Relaxed crystal structures

PtCuAu6 (Fm-3m), relaxed in r2SCAN:
{"group": "Fm-3m", "cell": {"a": 8.094}, "sites": [["Cu", "4a", 0, 0, 0], ["Pt", "4b", 0.5, 0.5, 0.5], ["Au", "24d", 0, 0.25, 0.25]]}

Pt6Cu2Zn (P-31m), relaxed in r2SCAN:
{"group": "P-31m", "cell": {"a": 4.74, "c": 6.633}, "sites": [["Zn", "1a", 0, 0, 0], ["Cu", "2c", "1/3", "2/3", 0], ["Pt", "6k", 0.3337, 0, 0.3167]]}

Pt6Cu2Be (P-31m), relaxed in r2SCAN:
{"group": "P-31m", "cell": {"a": 4.736, "c": 6.445}, "sites": [["Be", "1a", 0, 0, 0], ["Cu", "2c", "1/3", "2/3", 0], ["Pt", "6k", 0.3283, 0, 0.3104]]}
